Relaxed structures from a DFT study of these cases:
- butanethiol adsorbed on amorphous Si3N4 with 4.3 F and 4.3 NH per nm²
- the reaction BuSH → SBu* + H* (by S-H scission, opening one of the surface's Si-N bonds; BuSH = butanethiol) on amorphous Si3N4 with 4.3 F and 4.3 NH per nm²
- the reaction F* + BuSH → SBu* + HF (BuSH = butanethiol) on amorphous Si3N4 with 4.3 F and 4.3 NH per nm²

They can include metastable forms and reference structures, such as a clean host or a free molecule. Learned potentials proposed many of the starting structures, and made any amorphous part.

A slab (C4F4H27N41SSi31), relaxed in r2SCAN+rVV10 with the first 39 atoms held:
108
Lattice="10.7284 0 0 0.5929 10.8538 0 0 0 30" pbc="T T F"
H 2.188 4.547 6
H 5.754 2.33 6.18
H 10.494 4.26 6.169
H 3.997 7.335 6.398
H 6.981 8.052 6.418
H 3.483 2.948 6.589
H 6.258 10.457 6.727
H 5.228 4.858 6.786
Si 1.007 4.578 6.898
H 1.956 8.568 7.009
H 10.335 1.802 7.178
N 3.734 6.919 7.282
Si 5.192 1.868 7.478
N 3.711 2.662 7.536
N 8.811 6.255 7.483
H 2.967 10.382 7.474
N 5.474 0.144 7.553
H 8.732 0.884 7.606
H 11.187 8.916 7.608
N 0.959 6.191 7.706
Si 7.428 7.49 7.714
N 8.138 0.096 7.828
Si 4.791 5.75 7.882
Si 2.231 7.385 7.867
N 10.335 8.554 8.019
N 1.193 3.546 8.275
Si 10.277 6.88 8.401
N 3.258 10.443 8.433
Si 10.619 2.415 8.501
N 6.178 6.616 8.522
Si 6.696 0.455 8.708
N 6.376 2.136 8.839
Si 2.89 3.427 8.774
Si 9.291 9.658 8.783
Si 8.696 4.95 8.914
N 7.897 8.588 8.904
N 9.094 3.269 8.985
N 3.942 4.813 9.137
N 2.371 7.853 9.543
Si 2.267 0.801 9.615
N 0.543 1.139 9.56
Si 3.482 9.263 9.635
Si 7.495 3.033 9.815
N 9.803 5.954 9.783
N 7.27 4.741 9.884
N 3.086 2.272 10.004
N 4.98 8.64 10.015
Si 6.639 8.921 10.043
Si 6.423 6.203 10.217
N 7.109 10.534 10.346
N 9.647 10.51 10.313
Si 3.926 5.095 10.826
N 3.422 10.568 10.807
Si 10.529 0.253 10.892
Si 1.962 7.07 11.11
N 7.038 7.593 11.101
N 5.005 6.294 11.235
N 2.3 5.338 11.284
N 7.788 2.445 11.418
Si 10.026 5.746 11.445
Si 8.431 10.317 11.517
Si 3.659 2.46 11.634
N 4.649 3.806 11.643
Si 4.695 7.95 11.627
N 0.963 9.678 11.62
N 11.102 7.049 11.742
N 10.503 4.103 11.82
N 3.032 7.998 12.143
N 4.747 1.273 12.222
Si 9.426 2.741 12.226
N 10.481 1.357 12.254
Si 1.43 4.242 12.343
Si 4.369 10.715 12.262
Si 10.643 8.562 12.433
N 8.964 8.848 12.368
Si 6.466 1.743 12.483
N 8.702 6.003 12.49
N 2.21 2.711 12.572
H 4.991 4.097 12.553
Si 7.911 7.5 12.554
N 5.262 9.289 12.596
N 7.379 0.377 12.888
Si 2.133 9.362 12.859
Si 1.27 1.4 13.21
H 8.577 5.354 13.254
N 2.924 10.847 13.313
H 5.607 9.153 13.543
F 6.319 2.769 13.693
F 8.98 3.05 13.725
F 1.389 4.934 13.784
H 7.945 10.735 13.766
N 0.864 8.779 13.879
S 6.909 7.475 14.456
H 0.983 8.068 14.587
F 0.793 1.787 14.668
H 9.89 6.479 14.844
H 8.861 8.713 15.178
H 8.027 4.984 15.533
C 8.353 7.825 15.559
H 10.4 4.121 15.743
C 9.334 6.681 15.766
C 8.72 5.386 16.28
H 10.076 7.04 16.491
H 7.875 8.09 16.504
C 9.781 4.346 16.613
H 9.328 3.41 16.942
H 8.112 5.605 17.165
H 10.44 4.7 17.409
